Relaxed point defects in MgO (Fm-3m)

Each is one defect in a periodic cell, named by the atoms that it adds and removes. Nearby atoms may have rearranged, and its site needn't be the most stable one. Unless it was free, the lattice is the bulk crystal's, which may come from another functional.

Ag in place of one Mg atom (AgMg79O80, charge -1), relaxed in r2SCAN:
160
Lattice="-4.2043 8.4086 8.4086 -8.4086 8.4086 -4.2043 -4.2043 -8.4086 8.4086" pbc="T T T"
O -4.204 4.204 -2.102
Mg -8.41 6.317 -2.113
O -6.308 6.307 -2.103
O -8.411 8.409 -1.898
Ag 0 0 0
O -4.228 2.121 -0.003
Mg -2.091 2.092 -0.001
Mg -8.412 4.204 0.003
O -6.309 4.208 0
Mg -4.207 4.205 -0.003
Mg -10.507 6.31 -0.001
O -8.412 6.288 0.023
Mg -6.315 6.311 -0.001
Mg -10.507 10.508 -0.001
Mg -8.413 8.409 0.053
Mg -6.306 0 2.102
O -4.227 0 2.117
Mg -2.093 0 2.089
O -10.511 2.102 2.104
Mg -8.409 2.098 2.11
O -6.306 2.105 2.102
Mg -4.203 2.098 2.094
O -2.102 2.102 2.101
Mg -10.515 4.204 2.107
O -8.408 4.201 2.105
Mg -6.306 4.205 2.102
O -4.204 4.201 2.099
O -10.511 6.309 2.105
Mg -8.408 6.298 2.108
O -6.306 6.304 2.102
Mg -10.519 8.409 2.104
O -8.414 8.409 2.11
Mg -6.306 8.409 2.102
O -10.511 10.508 2.105
Mg -8.408 10.52 2.108
Mg -10.515 12.613 2.107
O -2.102 -4.204 4.204
Mg -6.301 -2.111 4.204
O -4.204 -2.101 4.199
O -10.307 0 4.206
Mg -8.355 0 4.208
O -6.298 0 4.21
Mg -4.205 0 4.2
O -2.124 0 4.225
Mg -10.521 2.092 4.205
O -8.385 2.121 4.207
Mg -6.301 2.111 4.204
O -4.204 2.102 4.199
O -10.492 4.228 4.205
Mg -8.406 4.205 4.208
O -6.304 4.208 4.204
Mg -4.201 4.204 4.201
O -2.102 4.204 4.204
Mg -10.502 6.31 4.205
O -8.403 6.307 4.204
Mg -6.298 6.311 4.205
O -4.201 6.288 4.181
O -10.513 8.409 4.199
Mg -8.404 8.409 4.204
O -6.321 8.409 4.181
Mg -10.502 10.507 4.205
O -8.403 10.51 4.204
O -10.492 12.589 4.205
Mg -6.302 -4.204 6.311
O -4.203 -4.18 6.288
Mg -8.409 -2.099 6.303
O -6.303 -2.099 6.307
Mg -4.203 -2.099 6.298
Mg -10.524 0 6.297
O -8.388 0 6.328
Mg -6.304 0 6.314
O -4.21 0 6.309
Mg -12.614 2.092 6.295
O -10.512 2.102 6.306
Mg -8.409 2.099 6.303
O -6.303 2.1 6.307
Mg -4.203 2.099 6.298
O -12.614 4.228 6.325
Mg -10.515 4.204 6.302
O -8.408 4.204 6.306
Mg -6.301 4.205 6.311
O -4.203 4.181 6.288
Mg -12.614 6.31 6.315
O -10.514 6.309 6.306
Mg -8.408 6.31 6.31
O -6.305 6.307 6.307
Mg -4.203 6.317 6.318
O -12.607 8.409 6.304
Mg -10.513 8.409 6.299
O -8.429 8.409 6.285
Mg -6.293 8.409 6.317
Mg -12.614 10.507 6.315
O -10.514 10.508 6.306
Mg -8.408 10.508 6.31
O -12.614 12.589 6.325
Mg -10.515 12.613 6.302
O -4.204 -6.101 8.408
O -6.325 -4.18 8.408
Mg -4.204 -4.149 8.409
O -8.414 -2.101 8.409
Mg -6.315 -2.099 8.408
O -4.204 -2.089 8.409
O -10.496 0 8.432
Mg -8.413 0 8.409
O -6.304 0 8.414
Mg -4.204 0 8.409
O -12.616 2.121 8.432
Mg -10.519 2.098 8.408
O -8.414 2.102 8.409
Mg -6.315 2.099 8.408
O -4.204 2.089 8.409
Mg -4.204 4.15 8.409
Mg -12.616 4.205 8.412
O -10.513 4.201 8.409
Mg -8.411 4.204 8.405
O -6.325 4.181 8.408
O -4.204 6.102 8.409
O -12.613 6.307 8.414
Mg -10.516 6.298 8.409
O -8.432 6.288 8.406
Mg -6.295 6.317 8.408
O -14.693 8.409 8.387
Mg -12.613 8.409 8.413
O -10.519 8.409 8.403
Mg -8.462 8.409 8.405
O -6.51 8.409 8.406
O -12.613 10.51 8.414
Mg -10.516 10.52 8.409
Mg -6.302 -4.204 10.506
Mg -8.409 -2.111 10.505
O -6.306 -2.099 10.508
O -8.403 0 10.503
Mg -6.299 0 10.509
O -10.511 2.105 10.511
Mg -8.409 2.111 10.505
O -6.306 2.1 10.508
O -12.613 4.208 10.513
Mg -10.511 4.204 10.511
O -8.409 4.208 10.508
Mg -6.302 4.205 10.506
O -14.715 6.307 10.512
Mg -12.614 6.311 10.519
O -10.511 6.304 10.511
Mg -8.408 6.311 10.503
O -6.306 6.307 10.509
Mg -14.724 8.409 10.524
O -12.59 8.409 10.496
Mg -6.31 -2.099 12.614
Mg -8.405 0 12.56
Mg -10.502 2.098 12.614
O -8.405 2.121 12.59
Mg -6.31 2.099 12.614
Mg -12.61 4.204 12.616
O -10.508 4.2 12.613
Mg -8.405 4.205 12.61
Mg -14.726 6.317 12.614
O -12.589 6.288 12.616
O -8.406 0 14.512
O -10.509 2.102 14.716
Mg -8.408 2.092 14.726

Ag in place of one Mg atom (AgMg79O80, charge +1, atomic moments summing to 1.9 μB), relaxed in r2SCAN:
160
Lattice="-4.2043 8.4086 8.4086 -8.4086 8.4086 -4.2043 -4.2043 -8.4086 8.4086" pbc="T T T"
O -4.204 4.204 -2.102
Mg -8.407 6.278 -2.075
O -6.312 6.312 -2.11
O -8.409 8.409 -2.04
Ag 0.001 0 0
O -4.21 2.102 0
Mg -2.13 2.13 0.001
Mg -8.41 4.199 0.007
O -6.309 4.206 -0.001
Mg -4.211 4.21 -0.001
Mg -10.512 6.305 0.009
O -8.409 6.306 0.005
Mg -6.306 6.305 0.005
O -10.507 8.408 0.004
Mg -10.512 10.512 0.009
Mg -8.409 8.408 0.051
Mg -6.307 0 2.102
O -4.208 0 2.101
Mg -2.13 0 2.129
O -10.518 2.096 2.107
Mg -8.403 2.104 2.102
O -6.306 2.103 2.102
Mg -4.208 2.104 2.102
O -2.094 2.097 2.097
Mg -10.509 4.212 2.102
O -8.41 4.203 2.105
Mg -6.306 4.204 2.102
O -4.203 4.203 2.099
O -10.508 6.308 2.107
Mg -8.408 6.303 2.108
O -6.307 6.306 2.102
Mg -10.514 8.409 2.107
O -8.408 8.409 2.114
Mg -6.306 8.409 2.102
O -10.508 10.509 2.107
Mg -8.408 10.514 2.108
Mg -10.509 12.605 2.102
O -2.102 -4.204 4.204
Mg -6.301 -2.106 4.204
O -4.201 -2.101 4.201
O -10.449 0 4.205
Mg -8.357 0 4.205
O -6.294 0 4.204
Mg -4.204 0 4.209
Mg -10.483 2.13 4.203
O -8.403 2.102 4.205
Mg -6.301 2.106 4.204
O -4.201 2.101 4.201
O -10.51 4.209 4.205
Mg -8.402 4.21 4.206
O -6.303 4.206 4.205
Mg -4.203 4.199 4.198
O -2.102 4.204 4.204
Mg -10.508 6.312 4.208
O -8.405 6.307 4.207
Mg -6.306 6.305 4.2
O -4.204 6.306 4.199
O -10.51 8.409 4.205
Mg -8.413 8.409 4.205
O -6.305 8.409 4.201
Mg -10.508 10.506 4.208
O -8.405 10.51 4.207
O -10.51 12.608 4.205
Mg -6.307 -4.197 6.305
O -4.203 -4.2 6.306
Mg -8.4 -2.104 6.308
O -6.302 -2.1 6.304
Mg -4.201 -2.097 6.304
Mg -10.484 0 6.334
O -8.405 0 6.303
Mg -6.301 0 6.31
O -4.203 0 6.306
Mg -12.611 2.13 6.334
O -10.516 2.096 6.298
Mg -8.4 2.104 6.308
O -6.301 2.1 6.304
Mg -4.201 2.097 6.304
O -12.614 4.209 6.307
Mg -10.51 4.211 6.308
O -8.409 4.204 6.306
Mg -6.307 4.197 6.305
O -4.203 4.2 6.306
Mg -12.616 6.312 6.309
O -10.515 6.308 6.309
Mg -8.417 6.305 6.306
O -6.301 6.312 6.315
Mg -4.205 6.279 6.279
O -12.614 8.409 6.307
Mg -10.516 8.408 6.303
O -8.412 8.409 6.31
Mg -6.333 8.409 6.279
Mg -12.616 10.506 6.31
O -10.515 10.509 6.309
Mg -8.417 10.512 6.306
O -12.614 12.608 6.307
Mg -10.51 12.605 6.308
O -4.204 -6.245 8.408
O -6.307 -4.2 8.408
Mg -4.204 -4.153 8.409
O -8.412 -2.101 8.406
Mg -6.309 -2.097 8.405
O -4.204 -2.092 8.409
O -10.512 0 8.413
Mg -8.404 0 8.408
O -6.307 0 8.408
Mg -4.204 0 8.409
O -12.613 2.102 8.414
Mg -10.51 2.104 8.413
O -8.412 2.101 8.406
Mg -6.309 2.097 8.405
O -4.204 2.092 8.409
Mg -12.614 4.21 8.415
O -10.514 4.202 8.408
Mg -8.415 4.199 8.407
O -6.307 4.2 8.408
Mg -4.204 4.153 8.409
O -4.204 6.245 8.409
O -12.616 6.307 8.412
Mg -10.516 6.303 8.409
O -8.414 6.306 8.408
Mg -6.334 6.278 8.41
Mg -12.613 8.408 8.404
O -10.522 8.409 8.409
Mg -8.459 8.409 8.409
O -6.368 8.409 8.408
O -12.616 10.51 8.412
Mg -10.517 10.514 8.409
Mg -6.308 -4.197 10.511
Mg -8.409 -2.106 10.505
O -6.309 -2.1 10.506
O -8.409 0 10.499
Mg -6.303 0 10.506
O -10.511 2.103 10.511
Mg -8.409 2.106 10.505
O -6.309 2.1 10.506
O -12.614 4.206 10.514
Mg -10.511 4.204 10.511
O -8.407 4.206 10.508
Mg -6.308 4.197 10.511
O -14.723 6.312 10.516
Mg -12.608 6.304 10.511
O -10.511 6.306 10.511
Mg -8.413 6.305 10.511
O -6.298 6.312 10.506
Mg -14.688 8.408 10.484
O -12.609 8.409 10.512
Mg -6.305 -2.104 12.604
Mg -8.408 0 12.562
O -6.31 0 12.61
Mg -10.511 2.104 12.608
O -8.408 2.102 12.608
Mg -6.306 2.104 12.604
Mg -12.606 4.199 12.614
O -10.507 4.202 12.614
Mg -8.407 4.21 12.606
Mg -14.687 6.278 12.612
O -12.607 6.306 12.614
O -8.408 0 14.653
O -10.505 2.097 14.723
Mg -8.409 2.13 14.688

Ag in place of one Mg atom (AgMg79O80, charge +3), relaxed in r2SCAN:
160
Lattice="-4.2043 8.4086 8.4086 -8.4086 8.4086 -4.2043 -4.2043 -8.4086 8.4086" pbc="T T T"
O -8.408 8.409 -2.163
O -4.204 4.205 -2.102
O -6.325 6.323 -2.119
Mg -8.409 6.252 -2.05
Ag 0 0 0
O -4.199 2.086 0
Mg -2.155 2.157 -0.001
Mg -8.41 4.194 0.012
O -6.312 4.205 -0.003
Mg -4.216 4.215 -0.002
Mg -10.513 6.301 0.01
O -8.407 6.324 -0.004
Mg -6.301 6.299 0.009
O -10.487 8.409 -0.005
Mg -10.513 10.517 0.01
Mg -8.409 8.409 0.097
Mg -6.306 0 2.102
O -4.193 0 2.082
O -10.528 2.086 2.121
Mg -8.399 2.109 2.098
O -6.306 2.1 2.102
Mg -4.213 2.109 2.107
O -2.084 2.086 2.083
Mg -10.505 4.216 2.099
O -8.412 4.204 2.108
Mg -6.306 4.204 2.102
O -4.2 4.204 2.096
O -10.508 6.308 2.105
Mg -8.408 6.302 2.119
O -6.306 6.309 2.102
Mg -10.511 8.409 2.121
O -8.403 8.409 2.126
Mg -6.306 8.409 2.102
O -10.508 10.509 2.105
Mg -8.408 10.515 2.119
Mg -10.504 12.601 2.099
Mg -2.152 0 2.155
O -2.102 -4.204 4.204
Mg -6.29 -2.106 4.204
O -4.193 -2.1 4.201
O -10.572 0 4.205
Mg -8.31 0 4.204
O -6.282 0 4.199
Mg -4.204 0 4.214
O -8.413 2.086 4.204
Mg -6.291 2.107 4.204
O -4.193 2.101 4.201
Mg -10.458 2.157 4.206
O -10.528 4.2 4.207
Mg -8.397 4.215 4.206
O -6.301 4.205 4.208
Mg -4.202 4.194 4.193
O -2.102 4.205 4.204
Mg -10.508 6.321 4.208
O -8.405 6.308 4.216
Mg -6.311 6.3 4.196
O -4.206 6.324 4.209
O -10.506 8.409 4.216
Mg -8.418 8.409 4.205
O -6.286 8.409 4.215
Mg -10.508 10.497 4.208
O -8.405 10.509 4.216
O -10.528 12.618 4.207
Mg -6.309 -4.193 6.3
O -4.202 -4.208 6.324
Mg -8.399 -2.107 6.308
O -6.304 -2.101 6.303
Mg -4.201 -2.088 6.304
O -8.413 0 6.284
Mg -6.288 0 6.307
O -4.193 0 6.302
O -10.529 2.086 6.289
Mg -8.399 2.108 6.309
O -6.304 2.101 6.304
Mg -4.201 2.088 6.304
O -12.615 4.2 6.289
Mg -10.507 4.216 6.313
O -8.408 4.205 6.307
Mg -6.309 4.193 6.301
O -4.202 4.209 6.324
Mg -12.616 6.321 6.309
O -10.513 6.308 6.31
Mg -8.418 6.301 6.305
O -6.287 6.322 6.324
Mg -4.203 6.253 6.254
O -12.624 8.409 6.311
Mg -10.529 8.409 6.306
O -8.403 8.409 6.329
Mg -6.359 8.409 6.257
Mg -12.616 10.497 6.309
O -10.513 10.509 6.31
Mg -8.418 10.517 6.305
O -12.615 12.617 6.289
Mg -10.507 12.601 6.313
Mg -10.457 0 6.356
Mg -12.613 2.157 6.359
O -4.204 -6.367 8.408
O -6.289 -4.209 8.406
Mg -4.204 -4.104 8.409
O -8.411 -2.1 8.397
Mg -6.309 -2.088 8.405
O -4.204 -2.082 8.409
O -10.531 0 8.398
Mg -8.399 0 8.408
O -6.311 0 8.397
Mg -4.204 0 8.409
O -12.611 2.085 8.404
Mg -10.506 2.109 8.417
O -8.411 2.101 8.397
Mg -6.309 2.088 8.405
O -4.204 2.082 8.409
Mg -4.204 4.104 8.409
Mg -12.615 4.215 8.42
O -10.516 4.204 8.405
Mg -8.42 4.194 8.407
O -6.288 4.209 8.406
O -12.624 6.308 8.412
Mg -10.526 6.302 8.409
O -8.404 6.323 8.409
Mg -6.359 6.252 8.408
O -4.204 6.367 8.409
Mg -12.613 8.409 8.399
O -10.535 8.409 8.414
Mg -8.507 8.409 8.409
O -6.245 8.409 8.408
O -12.624 10.509 8.412
Mg -10.526 10.515 8.409
Mg -6.312 -4.193 10.514
Mg -8.409 -2.106 10.495
O -6.309 -2.1 10.508
O -8.414 0 10.487
Mg -6.306 0 10.492
O -10.511 2.1 10.511
Mg -8.408 2.107 10.495
O -6.309 2.101 10.508
O -12.616 4.205 10.517
Mg -10.51 4.205 10.511
O -8.405 4.205 10.505
Mg -6.312 4.193 10.514
O -14.733 6.323 10.53
Mg -12.604 6.299 10.506
O -10.511 6.309 10.511
Mg -8.417 6.299 10.516
O -6.288 6.323 10.492
Mg -14.665 8.409 10.458
O -12.623 8.409 10.531
Mg -8.408 0 12.516
Mg -6.304 -2.108 12.603
O -6.33 0 12.618
Mg -10.515 2.109 12.604
O -8.41 2.085 12.618
Mg -6.304 2.108 12.603
Mg -12.601 4.194 12.615
O -10.505 4.204 12.617
Mg -8.407 4.215 12.601
Mg -14.662 6.252 12.614
O -12.617 6.323 12.613
O -10.492 2.086 14.732
Mg -8.408 2.157 14.663
O -8.409 0 14.776

Ag in place of one Mg atom (AgMg79O80, atomic moments summing to 1 μB), loosely relaxed in r2SCAN:
160
Lattice="-4.2043 8.4086 8.4086 -8.4086 8.4086 -4.2043 -4.2043 -8.4086 8.4086" pbc="T T T"
O -4.204 4.204 -2.102
Mg -8.41 6.292 -2.093
O -6.307 6.312 -2.108
O -8.409 8.409 -2.019
Ag 0 0 0
O -4.234 2.122 -0.002
Mg -2.136 2.095 -0.002
Mg -8.411 4.204 0.003
O -6.313 4.214 -0.002
Mg -4.212 4.209 -0.002
O -8.411 6.306 0.005
Mg -6.307 6.311 -0.002
Mg -8.409 8.409 0.031
Mg -6.306 0 2.102
O -4.231 0 2.118
Mg -2.138 0 2.091
O -10.51 2.098 2.109
Mg -8.399 2.102 2.106
O -6.306 2.108 2.102
Mg -4.214 2.103 2.098
O -2.103 2.098 2.095
Mg -10.509 4.205 2.106
O -8.408 4.206 2.103
Mg -6.306 4.208 2.102
O -4.204 4.206 2.101
O -10.51 6.308 2.102
Mg -8.409 6.303 2.105
O -6.306 6.31 2.102
Mg -10.516 8.408 2.105
O -8.411 8.409 2.106
Mg -6.306 8.409 2.102
O -10.51 10.509 2.102
Mg -8.409 10.514 2.105
Mg -10.509 12.612 2.106
O -2.102 -4.204 4.204
Mg -6.297 -2.113 4.206
O -4.202 -2.105 4.203
Mg -2.104 -2.1 4.203
O -10.296 0 4.205
Mg -8.338 0 4.208
O -6.288 0 4.211
Mg -4.204 0 4.205
O -2.105 0 4.208
Mg -10.477 2.095 4.205
O -8.379 2.122 4.206
Mg -6.297 2.113 4.206
O -4.202 2.105 4.203
Mg -2.104 2.1 4.203
O -10.504 4.211 4.204
Mg -8.401 4.209 4.206
O -6.299 4.214 4.207
Mg -4.202 4.204 4.201
O -2.102 4.204 4.204
Mg -10.508 6.31 4.204
O -8.408 6.307 4.204
Mg -6.306 6.311 4.206
O -4.202 6.305 4.2
O -10.516 8.409 4.199
Mg -8.415 8.408 4.202
O -6.312 8.408 4.201
Mg -10.508 10.508 4.204
O -8.408 10.51 4.204
O -10.504 12.606 4.204
Mg -6.306 -4.205 6.31
O -4.202 -4.198 6.302
Mg -8.397 -2.102 6.305
O -6.297 -2.104 6.31
Mg -4.201 -2.101 6.303
Mg -10.475 0 6.296
O -8.378 0 6.327
Mg -6.297 0 6.316
O -4.203 -0.001 6.307
Mg -12.614 2.117 6.315
O -10.512 2.097 6.301
Mg -8.397 2.102 6.305
O -6.297 2.104 6.31
Mg -4.201 2.1 6.303
O -12.616 4.211 6.31
Mg -10.512 4.204 6.302
O -8.409 4.204 6.306
Mg -6.306 4.205 6.31
O -4.202 4.197 6.302
Mg -12.616 6.309 6.309
O -10.52 6.305 6.303
Mg -8.42 6.307 6.308
O -6.306 6.312 6.312
Mg -4.203 6.292 6.297
O -12.614 8.409 6.305
Mg -10.52 8.409 6.297
O -8.439 8.409 6.286
Mg -6.342 8.408 6.316
Mg -12.616 10.509 6.309
O -10.52 10.513 6.303
Mg -8.42 10.51 6.307
O -12.615 12.607 6.31
Mg -10.511 12.614 6.303
O -4.204 -6.21 8.408
O -6.313 -4.197 8.408
Mg -4.204 -4.17 8.408
O -8.41 -2.101 8.409
Mg -6.309 -2.099 8.408
O -4.204 -2.097 8.408
O -10.506 0 8.412
Mg -8.403 0 8.411
O -6.301 0 8.414
Mg -4.204 0 8.408
O -12.615 2.103 8.413
Mg -10.511 2.098 8.407
O -8.41 2.101 8.408
Mg -6.309 2.099 8.408
O -4.204 2.097 8.408
Mg -12.615 4.205 8.412
O -10.518 4.195 8.406
Mg -8.416 4.2 8.407
O -6.313 4.197 8.408
Mg -4.204 4.17 8.409
O -4.204 6.21 8.409
Mg -14.713 6.309 8.41
O -12.616 6.304 8.41
Mg -10.52 6.296 8.407
O -8.438 6.287 8.407
Mg -6.34 6.313 8.407
Mg -12.613 8.409 8.407
O -10.529 8.409 8.402
Mg -8.479 8.409 8.405
O -6.521 8.409 8.408
Mg -14.713 10.508 8.41
O -12.616 10.514 8.41
Mg -10.52 10.522 8.407
Mg -6.308 -4.203 10.506
Mg -8.408 -2.106 10.508
O -6.307 -2.101 10.51
O -8.406 0 10.507
Mg -6.301 0 10.508
O -10.511 2.099 10.511
Mg -8.408 2.106 10.508
O -6.307 2.101 10.51
O -12.613 4.203 10.512
Mg -10.511 4.201 10.51
O -8.409 4.203 10.51
Mg -6.308 4.203 10.507
O -14.714 6.31 10.517
Mg -12.603 6.306 10.515
O -10.511 6.301 10.511
Mg -8.418 6.306 10.507
O -6.307 6.311 10.504
Mg -14.679 8.408 10.522
O -12.586 8.409 10.495
Mg -8.408 0 12.582
O -6.304 0 12.608
Mg -10.51 2.097 12.614
O -8.407 2.103 12.608
Mg -12.605 4.2 12.615
O -10.504 4.194 12.615
Mg -8.406 4.204 12.609
Mg -14.681 6.313 12.614
O -12.583 6.286 12.615
O -8.408 -0.001 14.631
O -10.51 2.096 14.72
Mg -8.407 2.116 14.705

Ag in place of one Mg atom (AgMg79O80, charge +2, atomic moments summing to 0.9 μB), relaxed in r2SCAN:
160
Lattice="-4.2043 8.4086 8.4086 -8.4086 8.4086 -4.2043 -4.2043 -8.4086 8.4086" pbc="T T T"
O -8.409 8.409 -2.16
O -4.204 4.204 -2.102
Mg -8.409 6.263 -2.063
O -6.317 6.319 -2.116
Ag 0 0 0
O -4.219 2.102 0.001
Mg -2.163 2.128 0
Mg -8.41 4.198 0.008
O -6.315 4.211 -0.004
Mg -4.216 4.211 -0.001
O -8.409 6.323 -0.007
Mg -6.302 6.304 0.003
O -10.493 8.409 -0.009
Mg -8.409 8.409 0.077
Mg -6.307 0 2.102
O -4.215 0 2.1
Mg -2.163 0 2.127
O -10.522 2.09 2.115
Mg -8.396 2.108 2.098
O -6.307 2.106 2.102
Mg -4.218 2.108 2.106
O -2.091 2.09 2.089
Mg -10.505 4.211 2.101
O -8.411 4.207 2.104
Mg -6.307 4.208 2.102
O -4.202 4.207 2.1
O -10.508 6.308 2.103
Mg -8.409 6.303 2.114
O -6.307 6.312 2.102
Mg -10.515 8.409 2.115
O -8.406 8.409 2.12
Mg -6.307 8.409 2.102
O -10.508 10.51 2.104
Mg -8.408 10.514 2.114
Mg -10.505 12.606 2.101
O -2.102 -4.204 4.204
Mg -6.294 -2.109 4.205
O -4.197 -2.103 4.204
Mg -2.107 -2.105 4.21
O -10.426 0 4.203
Mg -8.33 0 4.205
O -6.288 0 4.204
Mg -4.208 0 4.211
Mg -10.45 2.128 4.204
O -8.394 2.102 4.204
Mg -6.294 2.109 4.206
O -4.197 2.103 4.204
Mg -2.107 2.105 4.21
O -10.524 4.195 4.205
Mg -8.397 4.211 4.205
O -6.298 4.211 4.208
Mg -4.203 4.198 4.197
O -2.102 4.204 4.204
Mg -10.51 6.315 4.206
O -8.408 6.307 4.212
Mg -6.311 6.304 4.201
O -4.204 6.323 4.211
O -10.513 8.409 4.209
Mg -8.422 8.409 4.206
O -6.292 8.409 4.219
Mg -10.51 10.502 4.206
O -8.408 10.51 4.212
O -10.523 12.622 4.205
Mg -6.309 -4.199 6.304
O -4.201 -4.21 6.321
Mg -8.393 -2.107 6.307
O -6.298 -2.104 6.307
Mg -4.201 -2.093 6.305
Mg -10.448 0 6.327
O -8.393 0 6.302
Mg -6.291 0 6.31
O -4.196 0 6.303
Mg -12.613 2.145 6.346
O -10.521 2.089 6.292
Mg -8.393 2.107 6.307
O -6.298 2.104 6.308
Mg -4.201 2.093 6.305
O -12.616 4.198 6.292
Mg -10.508 4.209 6.309
O -8.409 4.204 6.306
Mg -6.309 4.199 6.304
O -4.201 4.21 6.321
Mg -12.617 6.315 6.308
O -10.519 6.304 6.305
Mg -8.425 6.302 6.306
O -6.296 6.32 6.321
Mg -4.204 6.263 6.267
O -12.621 8.409 6.31
Mg -10.526 8.409 6.303
O -8.424 8.409 6.311
Mg -6.369 8.409 6.285
Mg -12.617 10.502 6.308
O -10.519 10.513 6.306
Mg -8.425 10.515 6.306
O -12.616 12.619 6.292
Mg -10.508 12.608 6.309
O -4.205 -6.351 8.408
O -6.294 -4.213 8.407
Mg -4.205 -4.131 8.408
O -8.41 -2.102 8.401
Mg -6.308 -2.093 8.407
O -4.205 -2.09 8.409
O -10.525 0 8.394
Mg -8.396 0 8.407
O -6.304 0 8.404
Mg -4.204 0 8.409
O -12.614 2.085 8.402
Mg -10.507 2.105 8.412
O -8.41 2.102 8.401
Mg -6.308 2.094 8.407
O -4.204 2.09 8.409
Mg -4.204 4.131 8.409
Mg -12.615 4.21 8.416
O -10.519 4.198 8.405
Mg -8.42 4.197 8.408
O -6.294 4.213 8.408
Mg -14.711 6.304 8.403
O -12.621 6.306 8.409
Mg -10.524 6.3 8.407
O -8.424 6.306 8.409
Mg -6.367 6.28 8.408
O -4.204 6.351 8.409
Mg -12.609 8.409 8.402
O -10.53 8.409 8.408
Mg -8.487 8.409 8.408
O -6.392 8.409 8.41
Mg -14.711 10.514 8.403
O -12.621 10.512 8.409
Mg -10.524 10.517 8.408
Mg -6.313 -4.198 10.512
Mg -8.409 -2.105 10.499
O -6.309 -2.101 10.509
O -8.412 0 10.493
Mg -6.303 0 10.498
O -10.511 2.097 10.511
Mg -8.409 2.106 10.499
O -6.309 2.101 10.509
O -12.615 4.202 10.513
Mg -10.511 4.201 10.511
O -8.407 4.202 10.509
Mg -6.313 4.197 10.512
O -14.726 6.319 10.524
Mg -12.6 6.3 10.507
O -10.511 6.303 10.511
Mg -8.422 6.3 10.515
O -6.295 6.319 10.497
Mg -14.654 8.409 10.486
O -12.603 8.409 10.513
Mg -8.408 0 12.536
O -6.324 0 12.622
Mg -10.515 2.105 12.61
O -8.408 2.085 12.62
Mg -12.601 4.197 12.614
O -10.503 4.198 12.617
Mg -8.407 4.21 12.605
Mg -14.654 6.28 12.613
O -12.598 6.306 12.612
O -10.501 2.089 14.729
Mg -8.409 2.146 14.675
O -8.409 0 14.773

Na in place of one Mg atom (Mg38NaO39, charge +1), loosely relaxed in r2SCAN:
78
Lattice="-6.3065 4.2043 6.3065 -6.3065 -6.3065 4.2043 6.3065 4.2043 6.3065" pbc="T T T"
O -2.096 -2.067 2.059
O 0.017 -0.008 2.239
Mg -2.039 0.053 2.159
Mg -4.029 -4.251 4.2
O -4.25 -2.16 4.186
Mg -2.082 -2.083 4.195
Mg -4.201 0.015 4.204
O -2.124 0.002 4.217
Mg 0.003 0.011 4.237
O -4.208 2.103 4.219
Mg -2.115 2.123 4.227
O 0.009 2.121 4.231
Mg 2.112 2.118 4.218
O -6.308 -2.164 6.249
O -4.233 -4.204 6.265
Mg -4.201 -2.126 6.289
O -2.115 -2.105 6.281
Mg -6.284 -0.051 6.309
O -4.202 -0.041 6.291
Mg -2.113 0.004 6.292
O 0.011 0.015 6.297
O -6.317 1.918 6.312
Mg -4.189 2.081 6.307
O -2.09 2.093 6.306
Mg -0.012 2.085 6.316
O 2.159 2.153 6.323
Na -6.076 3.978 6.306
Mg -2.054 4.192 6.306
O -0.019 4.186 6.324
Mg -6.354 -4.269 6.366
Mg -2.04 -2.048 8.348
O -8.391 -2.094 8.403
Mg -6.316 -2.118 8.404
Mg -0.05 -0.062 8.354
Mg -8.382 -0.021 8.411
O -6.301 -0.037 8.409
Mg -4.225 0.003 8.375
O -2.149 0.044 8.368
Mg -6.3 2.111 8.4
O -4.207 2.109 8.41
Mg -2.114 2.127 8.378
Mg 2.109 2.1 8.409
Mg -4.206 4.213 8.403
O -2.087 4.226 8.429
Mg -0.011 4.226 8.415
O 2.143 4.21 8.366
O -4.164 -2.098 8.456
O -0.004 2.062 8.451
O -10.325 -2.087 10.513
Mg -4.352 -2.08 10.516
O -1.683 -1.57 10.512
O -0.531 -0.417 10.511
O -8.354 0.03 10.499
Mg -6.315 0.019 10.507
O -4.265 0.005 10.509
Mg -2.348 0.245 10.507
O -6.309 2.105 10.511
Mg -4.258 2.176 10.504
O -2.105 2.164 10.503
Mg -0.018 2.246 10.498
O -4.191 4.241 10.531
Mg -2.117 4.226 10.506
O 0.003 4.225 10.491
Mg 0.009 6.324 10.522
O -2.097 6.358 10.561
Mg -8.384 0.011 12.619
O -6.305 -0.014 12.606
Mg -4.227 0.015 12.645
Mg -6.299 2.089 12.58
O -4.201 2.108 12.592
Mg -2.119 2.103 12.639
Mg -4.206 4.191 12.624
O -2.11 4.155 12.624
Mg -2.052 6.143 12.62
O -2.148 0.04 12.657
O -6.291 2.092 14.578
Mg -4.208 2.1 14.722
O -4.235 4.204 14.757
